Relaxed structures from a DFT study of these cases:
- a Ga vacancy near the interface of amorphous SiO2 on amorphous InGaZnO4
- a Ga vacancy with added H near the interface of amorphous SiO2 on amorphous InGaZnO4

They can include metastable forms and reference structures, such as a clean host or a free molecule. Learned potentials proposed many of the starting structures, and made any amorphous part.

A periodic cell (Ga19In20O150Si35Zn20, charge +1), relaxed in r2SCAN:
244
Lattice="11 0 0 0 11 0 0 0 26.3236" pbc="T T T"
O 6.883 4.54 0
Si 9.341 10.098 0.098
O 7.645 9.959 0.17
O 4.744 10.281 0.151
O 6.726 1.887 0.419
O 9.76 0.562 0.501
O 1.575 7.465 0.543
Zn 8.836 2.162 0.649
O 4.654 3.746 0.602
Zn 0.461 5.785 0.596
Ga 6.31 0.147 0.752
O 2.176 2.494 0.767
O 2.083 10.403 0.847
In 5.426 5.795 0.937
O 9.555 6.027 1.019
O 6.643 7.487 1.181
O 10.035 9.039 1.152
In 8.647 7.599 1.889
Ga 0.96 8.757 1.884
Zn 3.042 3.869 1.993
In 1.932 1.005 2.236
O 9.076 3.222 2.241
O 1.094 4.729 2.208
O 6.121 10.785 2.527
O 4.351 5.401 2.705
Zn 4.676 9.38 2.688
O 2.78 8.463 2.839
Ga 10.725 3.614 2.896
O 0.021 7.512 3.1
O 6.057 2.833 3.21
O 0.788 10.258 3.178
O 3.56 10.936 3.346
O 0.506 2.033 3.389
O 3.205 2.55 3.491
Zn 7.915 2.479 3.552
Zn 3.72 6.992 3.742
O 8.2 8.543 3.692
Ga 5.6 4.505 3.807
Zn 0.857 5.924 3.864
Zn 7.458 10.29 3.909
In 5.088 1.196 4.046
O 7.061 5.626 3.953
Ga 2.311 9.824 4.16
O 8.612 0.816 4.314
O 5.19 8.217 4.275
O 10.407 4.556 4.526
In 10.708 0.606 4.698
In 9.997 8.172 4.803
O 2.457 6.155 4.941
Zn 6.865 7.398 4.889
Ga 2.642 2.223 5.219
O 6.201 10.869 5.325
In 8.437 4.952 5.426
O 1.829 0.58 5.457
O 4.83 4.586 5.481
O 7.36 3.134 5.611
O 2.736 9.008 5.726
O 10.649 9.827 5.776
O 8.601 6.99 5.894
O 4.34 1.89 5.993
Zn 5.066 9.294 5.999
O 0.206 6.996 6.139
O 10.186 1.895 6.34
O 1.95 3.564 6.34
Zn 10.95 3.7 6.309
Ga 3.224 5.008 6.298
In 7.971 1.225 6.426
Ga 1.923 7.52 6.471
Ga 5.705 3.494 6.764
O 6.226 7.858 6.964
O 9.51 4.77 7.306
In 2.154 10.509 7.275
O 2.975 6.383 7.464
O 8.242 10.452 7.463
Ga 10.056 6.619 7.578
Zn 10.131 9.825 7.646
O 4.326 10.158 7.621
O 6.248 1.858 7.716
O 6.705 4.877 7.679
Ga 4.658 0.963 7.753
Ga 7.565 8.781 7.848
O 4.108 3.949 7.932
O 1.564 8.659 8.161
Zn 10.493 1.701 8.313
O 9.279 8.142 8.323
O 0.44 0.037 8.424
O 2.899 1.294 8.375
O 8.611 2.151 8.521
Ga 2.501 3.103 8.466
Zn 5.716 6.56 8.461
Ga 8.083 4.008 8.62
O 0.676 3.247 8.827
O 0.339 6.135 8.864
In 2.213 7.034 9.385
O 4.356 7.616 9.441
Ga 7.032 1.403 9.604
O 6.888 8.978 9.561
O 5.231 0.657 9.79
Zn 5.017 4.057 9.841
Ga 10.788 4.622 9.757
In 4.862 9.559 9.831
Zn 1.007 9.721 9.948
O 6.796 3.212 10.008
O 8.986 4.744 10.036
O 3.294 3.148 10.288
O 5.878 5.757 10.306
O 3.123 5.81 10.748
O 2.898 10.127 10.697
O 10.365 10.398 10.66
In 3.17 1.153 10.81
In 8.552 9.348 10.778
O 7.95 0.522 10.962
O 1.322 8.135 11.097
O 0.568 4.989 11.385
Ga 4.65 6.647 11.374
O 9.878 2.707 11.508
O 9.101 7.392 11.453
Zn 2.421 4.257 11.574
Ga 10.488 0.966 11.655
In 7.989 3.611 11.742
O 1.265 1.532 11.828
O 4.71 8.447 12.019
In 0.058 6.944 12.319
O 5.889 2.715 12.396
O 7.489 9.22 12.639
In 2.629 8.941 12.716
Zn 10.988 3.844 12.814
O 7.337 5.275 12.797
O 3.694 1.194 12.879
Zn 7.873 7.213 12.892
Zn 7.881 0.393 13
O 4.407 5.668 13.102
O 9.827 0.036 13.186
O 6 0.152 13.444
Si 5.193 1.587 13.402
O 2.091 6.96 13.447
O 2.205 4.246 13.481
Ga 5.739 9.199 13.476
O 10.18 5.477 13.624
O 10.427 8.408 13.626
O 1.286 10.325 13.731
O 8.233 2.237 13.754
In 1.806 1.502 13.904
Si 2.946 5.654 13.922
In 5.858 4.309 13.993
Si 10.707 9.907 14.036
O 10.877 2.54 14.18
O 6.532 7.646 14.32
O 4.051 9.313 14.443
O 5.128 2.49 14.729
Si 9.385 2.533 14.876
Si 9.708 5.461 15.18
O 8.611 6.629 15.45
O 9.048 4.011 15.455
O 3.332 5.657 15.493
Si 6.99 6.751 15.636
O 10.253 10.112 15.579
O 6.293 5.323 15.662
O 2.249 2.003 15.792
Si 4.011 9.729 16.041
O 9.482 1.543 16.137
O 10.997 5.631 16.129
O 5.322 10.646 16.229
O 2.682 10.533 16.47
Si 9.387 -0.001 16.609
O 7.809 10.667 16.608
O 4.376 3.759 17.029
Si 3.538 5.124 17.014
O 6.584 7.508 16.999
O 4.149 8.478 17.034
Si 2.462 1.048 17.063
Si 6.428 0.194 17.267
O 6.273 1.805 17.374
O 2.053 4.912 17.645
Si 0.53 5.464 17.636
Si 5.19 7.539 17.844
Si 4.934 2.554 17.927
O 4.404 6.139 17.943
O 1.192 1.112 18.049
O 3.749 1.447 17.973
O 9.961 10.763 18.093
O 0.508 6.949 18.288
O 10.556 4.491 18.496
O 6.263 10.6 18.764
Si 10.928 0.726 18.961
O 10.034 2.028 19.32
O 5.643 8.109 19.299
O 5.308 3.111 19.405
O 2.53 8.041 19.643
Si 1.065 7.344 19.739
Si 10.321 3.539 19.784
Si 5.739 9.619 19.925
O 0.426 10.997 20.305
O 3.105 4.08 20.438
O 4.216 9.935 20.387
O 0.07 8.388 20.472
O 1.217 6.007 20.627
O 0.651 3.471 20.695
Si 4.682 3.871 20.67
O 9.106 4.092 20.729
O 5.29 5.362 20.883
Si 3.247 8.76 20.915
Si 1.736 4.566 21.117
Si 0.554 9.72 21.273
O 6.619 9.764 21.269
O 4.018 7.616 21.779
O 2.079 9.471 21.776
O 4.933 3.018 22.021
Si 5.012 6.386 22.103
Si 8.807 3.946 22.312
O 6.466 6.962 22.476
O 7.514 3.02 22.564
O 10.686 9.951 22.592
O 1.912 4.679 22.716
Si 6.642 10.353 22.799
O 5.987 0.831 22.877
O 8.891 8.046 22.877
Si 6.067 2.427 23.003
O 10.141 3.397 23.044
O 8.533 5.398 23.058
O 8.212 10.59 23.149
Si 7.854 6.878 23.254
O 4.375 5.525 23.352
Si 9.382 9.518 23.395
Si 2.92 5.03 23.913
O 5.962 9.369 23.869
O 5.746 2.878 24.534
Si 10.569 3.415 24.611
O 2.365 6.324 24.739
O 2.967 3.675 24.823
O 0.738 2.328 24.866
O 7.592 6.931 24.869
O 9.744 9.503 24.967
O 2.848 9.067 25.11
O 2.995 0.898 25.18
O 10.909 4.911 25.197
O 9.137 3.157 25.372
Si 2.25 2.349 25.467
In 6.179 8.446 25.65
In 8.716 5.259 25.65
Si 2.766 7.548 25.722
Si 3.154 10.449 25.941
Si 5.947 3.202 26.103
O 4.32 7.254 26.197

A periodic cell (Ga19In20O150Si35Zn20, charge +1), relaxed in r2SCAN:
244
Lattice="11 0 0 0 11 0 0 0 26.3236" pbc="T T T"
O 6.899 4.571 0.001
Si 9.347 10.123 0.097
O 7.647 10.001 0.164
O 4.688 10.291 0.282
O 6.724 1.925 0.371
O 9.771 0.579 0.526
O 4.657 3.796 0.595
Zn 0.492 5.768 0.614
O 1.571 7.467 0.563
Ga 6.314 0.194 0.733
Zn 8.847 2.188 0.675
O 2.126 2.537 0.754
O 2.005 10.428 0.829
In 5.471 5.829 0.972
O 9.594 6.002 1.05
O 10.044 9.045 1.133
O 6.76 7.464 1.171
Ga 0.901 8.792 1.895
Zn 3.051 3.916 1.958
In 8.748 7.579 1.977
In 1.854 1.044 2.205
O 9.158 3.166 2.301
O 1.1 4.771 2.281
Zn 4.565 9.497 2.494
O 6.115 10.898 2.51
O 4.371 5.448 2.724
O 2.591 8.505 2.857
Ga 10.743 3.663 3.008
O 6.11 2.914 3.203
O 10.89 7.548 3.161
O 0.708 10.358 3.166
O 3.486 10.975 3.275
O 3.24 2.591 3.397
O 0.64 2.148 3.618
Zn 7.948 2.553 3.64
Zn 3.647 7.065 3.664
O 8.209 8.598 3.725
Ga 5.633 4.561 3.819
In 5.035 1.279 3.922
Zn 0.8 5.992 3.922
Zn 7.399 10.332 3.894
O 7.11 5.671 3.985
O 5.112 8.332 4.006
Ga 2.242 9.896 4.178
O 8.614 0.816 4.31
O 10.328 4.639 4.606
In 10.688 0.575 4.744
Zn 6.755 7.479 4.672
O 2.462 6.169 4.941
In 9.965 8.217 4.936
Ga 2.488 2.232 5.054
O 6.103 10.966 5.282
O 1.851 0.535 5.446
O 4.898 4.645 5.511
In 8.349 5.096 5.622
O 7.406 3.183 5.654
O 2.788 8.996 5.688
O 4.233 1.952 5.829
Zn 4.975 9.34 5.823
O 10.901 9.771 5.847
O 8.517 7.168 6.05
Ga 3.228 4.951 6.226
O 0.257 6.932 6.209
O 10.186 1.887 6.332
O 1.921 3.57 6.281
Zn 10.896 3.692 6.309
In 7.921 1.162 6.388
Ga 2.001 7.507 6.475
O 6.078 7.87 6.63
Ga 5.759 3.539 6.8
O 8.338 10.175 6.965
In 2.098 10.432 7.286
Ga 4.594 0.942 7.377
O 9.518 4.806 7.446
O 3.236 6.39 7.404
Ga 7.658 8.506 7.454
O 6.154 1.832 7.635
O 4.33 10.142 7.566
O 6.745 4.937 7.709
Zn 10.112 9.803 7.695
Ga 10.289 6.56 7.755
O 4.102 3.908 7.916
Zn 5.323 6.611 7.92
O 1.674 8.5 8.16
O 2.948 1.232 8.284
Zn 10.49 1.634 8.275
O 8.529 2.002 8.409
Ga 2.499 3.019 8.382
O 9.36 8.023 8.401
O 0.438 10.965 8.475
Ga 8.136 3.966 8.686
O 0.686 3.147 8.767
O 0.564 5.965 8.979
O 6.96 8.951 9.154
In 2.473 6.895 9.421
Ga 7.038 1.414 9.519
O 4.54 7.543 9.488
In 4.972 9.567 9.687
O 6.734 3.257 9.89
Zn 4.913 3.878 9.912
Ga 10.978 4.46 9.907
Zn 0.982 9.48 9.931
O 5.497 0.542 9.963
O 9.219 4.092 10.21
O 3.134 3.009 10.258
In 8.483 8.602 10.491
O 10.17 9.893 10.539
O 2.887 10.045 10.548
O 3.794 5.471 10.598
In 2.896 1.042 10.698
O 8.434 1.185 11.076
O 1.561 7.911 11.077
Ga 10.224 0.467 11.449
O 6.867 5.403 11.388
Ga 4.804 6.8 11.444
O 6.653 6.785 11.378
O 0.788 4.84 11.5
O 9.268 7.04 11.516
O 0.897 1.246 11.62
Zn 2.679 4.277 11.647
In 7.909 3.16 11.772
O 4.681 8.597 11.973
O 5.709 2.713 12.261
In 0.171 6.886 12.284
O 7.474 9.37 12.312
O 7.391 4.999 12.72
In 2.707 8.973 12.694
O 3.487 1.192 12.763
Zn 7.811 0.273 12.876
O 4.515 5.889 13.191
Zn 8.407 7.738 13.179
O 9.8 10.951 13.213
O 5.89 0.191 13.312
Si 5.025 1.591 13.28
Zn 0.538 4.153 13.377
Ga 5.814 9.252 13.368
O 2.118 7.051 13.506
O 2.464 4.386 13.575
O 10.296 8.322 13.626
O 8.187 2.202 13.69
O 10.319 5.565 13.735
O 1.22 10.149 13.706
In 1.568 1.275 13.765
O 10.8 2.523 13.912
In 5.739 4.216 14.041
Si 3.082 5.855 14.013
Si 10.632 9.812 14.055
O 6.784 7.913 14.354
O 4.107 9.295 14.426
O 4.976 2.418 14.656
Si 9.387 2.522 14.752
Si 9.736 5.466 15.236
O 9.073 3.992 15.368
O 6.307 5.448 15.491
O 8.661 6.637 15.512
O 2.03 1.915 15.617
O 3.366 5.884 15.593
Si 7.03 6.851 15.593
O 10.217 10.023 15.601
O 9.55 1.512 15.992
Si 4.052 9.738 16.012
O 0.026 5.554 16.194
O 5.342 10.677 16.223
O 2.701 10.531 16.401
Si 9.395 0.012 16.583
O 7.813 10.732 16.636
Si 2.412 1.064 16.917
O 4.434 3.873 16.928
O 6.628 7.519 17.007
O 4.195 8.513 17.046
Si 3.59 5.232 17.063
Si 6.42 0.255 17.266
O 6.267 1.87 17.335
O 2.117 4.951 17.695
Si 0.575 5.453 17.694
O 3.703 1.552 17.778
Si 4.908 2.623 17.826
Si 5.251 7.593 17.858
O 1.213 1.115 18
O 4.466 6.193 18.027
O 9.978 10.796 18.065
O 0.501 6.949 18.313
O 10.621 4.468 18.548
O 6.231 10.7 18.783
Si 10.973 0.727 18.933
O 10.08 2.015 19.341
O 5.219 3.154 19.332
O 5.704 8.182 19.305
O 2.513 8.032 19.664
Si 10.361 3.517 19.825
Si 1.041 7.355 19.767
Si 5.731 9.69 19.933
O 0.488 10.989 20.267
O 4.191 9.95 20.381
O 3.107 4.178 20.479
O 0.05 8.407 20.489
Si 4.681 3.904 20.641
O 9.122 4.072 20.731
O 1.158 6.02 20.666
O 0.676 3.462 20.759
O 5.347 5.369 20.883
Si 3.244 8.762 20.92
Si 1.724 4.601 21.163
Si 0.563 9.739 21.272
O 6.582 9.831 21.299
O 4.036 7.62 21.769
O 2.076 9.457 21.799
O 4.947 3.012 21.966
Si 5.037 6.395 22.095
Si 8.81 3.958 22.311
O 6.475 6.997 22.493
O 7.512 3.043 22.57
O 10.677 10.016 22.573
O 1.898 4.727 22.76
Si 6.626 10.39 22.837
O 5.971 0.866 22.945
O 8.904 8.086 22.864
Si 6.058 2.465 22.998
O 8.555 5.426 23.021
O 10.133 3.408 23.058
Si 7.884 6.9 23.234
O 8.202 10.622 23.163
O 4.392 5.525 23.337
Si 9.385 9.56 23.387
Si 2.947 5.04 23.93
O 5.96 9.41 23.926
O 5.724 2.965 24.512
Si 10.576 3.427 24.618
O 0.74 2.326 24.841
O 2.983 3.667 24.813
O 2.433 6.318 24.799
O 7.644 6.945 24.854
O 9.749 9.543 24.96
O 2.858 9.072 25.14
O 3.007 0.909 25.204
O 10.937 4.918 25.204
O 9.152 3.18 25.398
Si 2.243 2.358 25.457
In 8.742 5.287 25.671
In 6.26 8.434 25.669
Si 2.789 7.559 25.773
Si 3.124 10.459 25.969
Si 5.944 3.251 26.083
O 4.347 7.31 26.281

A periodic cell (Ga19In20O150Si35Zn20, net moment 1 μB), relaxed in r2SCAN:
244
Lattice="11 0 0 0 11 0 0 0 26.3236" pbc="T T T"
O 6.883 4.553 0.003
Si 9.336 10.096 0.097
O 4.748 10.293 0.113
O 7.641 9.972 0.167
O 6.727 1.901 0.396
O 9.763 0.567 0.462
O 1.568 7.47 0.531
Zn 8.844 2.168 0.643
O 4.648 3.76 0.589
Zn 0.465 5.783 0.606
Ga 6.303 0.164 0.735
O 2.166 2.506 0.746
O 2.091 10.423 0.82
In 5.427 5.807 0.956
O 9.562 6.03 1.01
O 10.036 9.043 1.149
O 6.674 7.475 1.161
In 8.672 7.594 1.912
Ga 0.945 8.74 1.905
Zn 3.025 3.881 1.989
In 1.906 1.007 2.213
O 9.079 3.234 2.227
O 1.093 4.741 2.221
O 6.094 10.812 2.501
O 4.327 5.41 2.704
Zn 4.636 9.407 2.669
O 2.711 8.466 2.847
Ga 10.721 3.622 2.906
O 10.984 7.488 3.1
O 0.758 10.273 3.146
O 6.05 2.855 3.188
O 3.528 10.942 3.318
O 0.498 2.036 3.382
Zn 7.904 2.501 3.542
O 3.19 2.554 3.468
Zn 3.688 7.01 3.742
O 8.221 8.596 3.668
Ga 5.596 4.52 3.8
O 7.058 5.636 3.899
Zn 0.841 5.926 3.919
Zn 7.434 10.32 3.891
In 5.054 1.224 4.009
O 5.166 8.237 4.189
Ga 2.266 9.856 4.17
O 8.598 0.837 4.286
O 10.4 4.555 4.535
In 10.683 0.606 4.694
Zn 6.869 7.441 4.796
In 10.004 8.172 4.825
O 2.461 6.152 4.976
Ga 2.609 2.216 5.194
O 6.16 10.909 5.278
O 1.821 0.564 5.422
In 8.433 4.992 5.403
O 4.828 4.591 5.474
O 7.348 3.174 5.613
O 2.757 9.014 5.71
O 8.596 7.013 5.839
O 10.767 9.801 5.752
Zn 5.05 9.348 5.923
O 4.31 1.901 5.962
O 0.272 6.998 6.167
O 10.156 1.871 6.332
O 1.906 3.568 6.291
Ga 3.21 4.964 6.293
In 7.969 1.254 6.42
Zn 10.901 3.668 6.361
Ga 1.998 7.527 6.526
Ga 5.688 3.488 6.758
O 6.222 7.949 6.817
O 9.483 4.811 7.298
O 8.277 10.378 7.252
In 2.104 10.472 7.269
O 3.275 6.444 7.426
Ga 10.166 6.59 7.623
Zn 10.123 9.797 7.601
O 4.318 10.122 7.615
Ga 4.609 0.939 7.72
O 6.198 1.844 7.679
O 6.592 4.933 7.688
Ga 7.593 8.735 7.771
O 4.021 3.919 7.915
Zn 5.384 6.578 7.963
O 1.723 8.557 8.206
O 2.848 1.246 8.295
Zn 10.415 1.631 8.337
O 9.306 8.094 8.29
O 0.409 10.968 8.404
O 8.532 2.207 8.489
Ga 2.43 3.028 8.459
Ga 8.039 4.102 8.621
O 0.602 3.198 8.749
O 0.522 6.028 8.817
In 2.427 6.907 9.448
O 6.935 9.139 9.457
Ga 6.917 1.501 9.56
O 4.632 7.479 9.564
O 5.165 0.667 9.753
Ga 10.802 4.569 9.764
In 4.87 9.53 9.771
O 6.662 3.349 9.926
Zn 4.869 4.082 9.869
O 9.006 4.79 10.014
Zn 1.005 9.612 9.963
O 3.162 3.048 10.262
O 3.622 5.53 10.642
O 2.914 10.073 10.688
O 10.376 10.36 10.71
In 3.155 1.093 10.845
In 8.467 9.563 10.756
O 7.887 0.734 10.94
O 1.497 7.98 11.088
O 0.691 4.988 11.334
O 6.514 5.848 11.291
O 9.89 2.707 11.402
Ga 4.866 6.688 11.513
O 9.248 7.555 11.527
Ga 10.484 0.975 11.627
Zn 2.519 4.247 11.626
In 7.925 3.381 11.687
O 1.258 1.486 11.857
O 4.757 8.512 12.047
O 5.816 2.666 12.349
In 0.217 6.871 12.328
O 7.14 5.24 12.489
O 7.518 9.433 12.621
Zn 10.969 3.82 12.728
In 2.703 8.972 12.72
O 3.649 1.149 12.91
Zn 7.827 0.489 12.982
O 9.83 0.118 13.211
O 4.409 5.812 13.224
Zn 8.383 7.814 13.347
Si 5.137 1.61 13.435
O 5.971 0.205 13.538
O 2.273 4.305 13.515
O 2.073 7.015 13.534
O 10.309 8.433 13.521
Ga 5.791 9.283 13.488
O 10.193 5.497 13.588
O 8.229 2.353 13.713
O 1.261 10.248 13.727
In 1.77 1.492 13.925
In 5.742 4.269 13.96
Si 2.949 5.714 14.002
Si 10.668 9.944 13.992
O 10.892 2.578 14.164
O 6.652 7.843 14.412
O 4.057 9.321 14.459
O 5.032 2.506 14.754
Si 9.404 2.57 14.834
Si 9.75 5.47 15.15
O 8.658 6.673 15.365
O 9.093 4.037 15.471
O 6.363 5.348 15.515
O 10.199 10.049 15.544
O 3.303 5.723 15.578
Si 7.013 6.781 15.608
O 2.178 1.929 15.823
O 9.456 1.526 16.059
O 0.03 5.671 16.11
Si 4.028 9.707 16.056
O 5.312 10.655 16.262
O 2.693 10.471 16.542
O 7.801 10.658 16.614
Si 9.375 10.997 16.564
O 4.366 3.78 17.044
O 4.233 8.434 17.014
Si 2.468 1.007 17.085
Si 3.532 5.145 17.072
O 6.659 7.397 17.06
Si 6.431 0.209 17.271
O 6.29 1.822 17.37
Si 0.524 5.486 17.631
O 2.045 4.931 17.702
Si 4.938 2.558 17.91
Si 5.25 7.508 17.862
O 3.769 1.44 17.965
O 4.42 6.133 18.01
O 9.98 10.779 18.041
O 1.244 1.074 18.136
O 0.484 6.971 18.285
O 10.532 4.514 18.473
O 6.287 10.627 18.779
Si 10.919 0.724 18.955
O 10.031 2.041 19.279
O 5.682 8.12 19.308
O 5.312 3.11 19.396
O 2.518 8.068 19.616
Si 1.062 7.357 19.728
Si 10.312 3.549 19.753
Si 5.757 9.634 19.922
O 0.326 10.997 20.333
O 3.106 4.067 20.442
O 4.227 9.944 20.367
O 0.066 8.381 20.486
O 1.237 6.016 20.604
O 0.642 3.487 20.667
Si 4.686 3.867 20.659
O 9.098 4.089 20.707
O 5.287 5.362 20.869
Si 3.245 8.778 20.886
Si 1.734 4.57 21.101
Si 0.54 9.721 21.281
O 6.623 9.782 21.275
O 4.004 7.623 21.749
O 2.082 9.505 21.744
O 4.942 3.014 22.01
Si 5 6.394 22.08
Si 8.805 3.951 22.291
O 6.452 6.972 22.458
O 7.521 3.016 22.551
O 10.711 9.919 22.63
O 1.896 4.692 22.702
Si 6.656 10.362 22.806
O 5.995 0.837 22.902
O 8.875 8.05 22.856
Si 6.072 2.436 23.002
O 10.141 3.414 23.028
O 8.521 5.406 23.019
O 8.232 10.601 23.139
Si 7.841 6.879 23.233
O 4.362 5.533 23.326
Si 9.38 9.507 23.399
Si 2.91 5.041 23.898
O 5.989 9.366 23.869
O 5.749 2.912 24.523
Si 10.566 3.429 24.598
O 2.37 6.335 24.728
O 0.734 2.339 24.842
O 2.963 3.683 24.8
O 7.586 6.924 24.846
O 9.72 9.471 24.972
O 2.994 0.911 25.149
O 2.848 9.072 25.094
O 10.911 4.921 25.188
Si 2.245 2.358 25.448
O 9.135 3.168 25.358
In 8.713 5.27 25.652
Si 2.764 7.558 25.719
In 6.189 8.448 25.657
Si 3.155 10.462 25.918
Si 5.945 3.22 26.097
O 4.318 7.265 26.204

A periodic cell (Ga19In20O150Si35Zn20, charge -1), relaxed in r2SCAN:
244
Lattice="11 0 0 0 11 0 0 0 26.3236" pbc="T T T"
Si 9.34 10.111 0.082
O 4.748 10.317 0.129
O 7.645 9.996 0.151
O 9.765 0.585 0.432
O 6.726 1.925 0.373
O 1.561 7.497 0.548
O 4.644 3.79 0.582
Zn 0.486 5.793 0.618
Ga 6.31 0.193 0.733
Zn 8.845 2.181 0.667
O 2.15 2.548 0.744
O 2.096 10.476 0.824
In 5.435 5.827 0.977
O 9.587 6.038 1.026
O 10.037 9.059 1.134
O 6.729 7.46 1.156
Ga 0.908 8.767 1.943
Zn 3.01 3.915 2.009
In 8.722 7.594 1.966
In 1.893 1.053 2.224
O 9.057 3.257 2.228
O 1.081 4.78 2.252
O 6.089 10.848 2.491
Zn 4.585 9.466 2.627
O 4.317 5.438 2.707
Ga 10.679 3.68 2.937
O 2.622 8.498 2.872
O 10.902 7.53 3.144
O 0.737 10.339 3.131
O 6.043 2.897 3.17
O 3.507 10.96 3.324
O 0.484 2.097 3.402
O 3.192 2.553 3.435
Zn 7.908 2.588 3.61
Zn 3.637 7.043 3.73
O 8.211 8.616 3.685
Ga 5.59 4.549 3.812
O 7.052 5.681 3.942
Zn 7.425 10.347 3.888
In 5.047 1.257 3.993
Zn 0.792 5.965 3.959
O 5.115 8.279 4.092
Ga 2.225 9.905 4.208
O 8.6 0.854 4.259
O 10.28 4.665 4.518
In 10.68 0.617 4.686
Zn 6.78 7.495 4.735
In 9.956 8.197 4.92
O 2.425 6.216 4.986
Ga 2.595 2.244 5.175
O 6.131 10.923 5.258
O 1.835 0.579 5.429
O 4.805 4.629 5.464
O 7.368 3.18 5.572
In 8.295 5.108 5.58
O 2.787 9.033 5.718
O 10.899 9.792 5.731
O 4.301 1.92 5.947
Zn 4.998 9.363 5.887
O 8.449 7.199 5.973
O 1.821 3.641 6.09
Zn 10.866 3.724 6.25
O 0.241 7.002 6.245
O 10.165 1.904 6.291
Ga 3.158 4.96 6.292
In 7.969 1.233 6.391
Ga 1.994 7.552 6.538
O 6.091 7.917 6.744
Ga 5.626 3.495 6.762
O 8.362 10.232 6.947
O 9.524 4.859 7.313
In 2.158 10.486 7.298
O 3.257 6.452 7.432
Ga 7.666 8.587 7.511
O 6.223 1.872 7.64
O 6.685 4.94 7.557
Zn 10.172 9.825 7.582
O 4.341 10.139 7.61
Ga 4.66 0.944 7.73
O 3.947 3.935 7.805
Ga 10.321 6.557 7.818
Zn 5.34 6.533 7.937
O 1.724 8.553 8.222
Zn 10.508 1.68 8.26
O 2.93 1.252 8.367
O 8.575 2.155 8.418
O 9.393 8.094 8.355
O 0.451 10.998 8.376
Ga 2.55 3.04 8.611
Ga 8.071 4.075 8.576
O 0.716 3.171 8.78
O 0.634 5.926 8.942
O 7.041 9.123 9.221
In 2.51 6.902 9.49
Ga 7.013 1.515 9.551
O 4.668 7.453 9.569
O 5.331 0.627 9.745
In 5.003 9.5 9.709
O 6.753 3.36 9.881
Ga 10.888 4.407 9.939
O 9.071 4.687 9.981
Zn 1.05 9.617 9.986
O 3.212 2.995 10.402
In 8.679 8.974 10.489
O 3.023 10.016 10.599
O 10.312 10.287 10.592
Zn 5.071 3.764 10.674
O 3.851 5.444 10.73
In 3.173 1.008 10.893
O 8.116 1.164 11.012
O 1.562 7.983 11.105
O 10.252 2.803 11.376
O 0.801 5.035 11.418
O 9.323 7.256 11.381
Ga 10.423 0.92 11.516
In 8.216 3.332 11.587
Ga 4.951 6.684 11.591
Zn 2.596 4.321 11.695
O 1.26 1.17 11.828
O 6.759 6.254 11.851
O 4.753 8.485 12.068
O 5.536 2.555 12.226
O 6.747 4.83 12.222
In 0.153 6.928 12.309
O 7.457 9.378 12.264
In 2.728 8.94 12.745
Zn 7.856 0.335 12.771
Zn 0.195 3.908 12.936
O 3.61 0.927 13.008
Zn 8.342 7.721 13.024
O 9.83 0.076 13.162
O 4.4 5.787 13.314
Si 5.094 1.506 13.412
Ga 5.863 9.252 13.418
O 6.041 0.162 13.49
O 8.229 2.414 13.602
O 2.252 4.322 13.591
O 10.178 5.492 13.632
O 2.054 7.022 13.561
O 10.225 8.384 13.592
O 1.225 10.127 13.784
In 1.665 1.279 13.909
In 5.753 4.216 14.04
Si 10.606 9.877 13.994
Si 2.93 5.744 14.058
O 10.879 2.506 14.181
O 6.866 7.954 14.401
O 4.112 9.274 14.473
O 5.133 2.414 14.734
Si 9.359 2.565 14.778
Si 9.765 5.451 15.199
O 6.389 5.463 15.446
O 9.087 4.012 15.475
O 10.169 10.081 15.548
O 3.26 5.784 15.642
O 8.737 6.644 15.578
Si 7.113 6.859 15.608
O 2.211 1.905 15.735
O 9.309 1.516 16.003
O 0.104 5.556 16.111
Si 4.035 9.7 16.05
O 5.29 10.681 16.275
O 2.692 10.47 16.524
Si 9.324 0.005 16.553
O 7.769 10.61 16.684
Si 2.467 1.019 17.026
O 4.413 3.81 16.988
O 6.655 7.469 17.04
Si 3.556 5.166 17.098
O 4.216 8.457 17.058
Si 6.406 0.213 17.293
O 6.29 1.831 17.385
Si 0.565 5.442 17.64
O 2.093 4.906 17.773
O 3.746 1.484 17.927
Si 4.933 2.578 17.884
Si 5.265 7.532 17.862
O 4.465 6.138 18.031
O 9.965 10.815 18.023
O 1.227 1.116 18.061
O 0.493 6.942 18.263
O 10.567 4.491 18.498
O 6.226 10.664 18.812
Si 10.937 0.733 18.92
O 10.051 2.032 19.315
O 5.692 8.133 19.321
O 5.271 3.142 19.376
O 2.501 8.043 19.62
Si 1.036 7.349 19.713
Si 10.334 3.539 19.781
Si 5.729 9.643 19.941
O 0.4 10.986 20.271
O 0.036 8.39 20.445
O 4.194 9.928 20.389
O 3.107 4.133 20.48
O 1.181 6.025 20.621
O 0.656 3.484 20.708
Si 4.684 3.887 20.661
O 9.106 4.083 20.714
O 5.327 5.362 20.888
Si 3.222 8.751 20.895
Si 1.721 4.6 21.131
Si 0.528 9.719 21.246
O 6.592 9.797 21.296
O 3.992 7.6 21.75
O 2.049 9.456 21.756
O 4.94 3.007 21.994
Si 5.011 6.394 22.092
Si 8.8 3.958 22.296
O 6.448 6.998 22.477
O 7.516 3.02 22.552
O 10.67 9.962 22.57
O 1.881 4.745 22.728
O 8.877 8.066 22.842
Si 6.633 10.371 22.828
O 5.978 0.848 22.928
Si 6.064 2.448 23.006
O 10.132 3.426 23.041
O 8.516 5.42 22.997
Si 7.849 6.892 23.233
O 8.209 10.611 23.151
O 4.369 5.534 23.335
Si 9.371 9.527 23.384
Si 2.913 5.069 23.917
O 5.973 9.374 23.893
O 5.737 2.946 24.515
Si 10.566 3.448 24.609
O 0.737 2.356 24.835
O 2.963 3.704 24.8
O 2.396 6.364 24.756
O 7.614 6.94 24.845
O 9.734 9.491 24.952
O 3.006 0.944 25.15
O 2.849 9.101 25.112
O 10.921 4.94 25.192
O 9.141 3.19 25.377
Si 2.244 2.383 25.454
In 8.72 5.289 25.683
In 6.215 8.456 25.681
Si 2.769 7.592 25.752
Si 3.159 10.496 25.929
Si 5.939 3.247 26.092
O 4.322 7.308 26.248
O 6.878 4.58 26.315
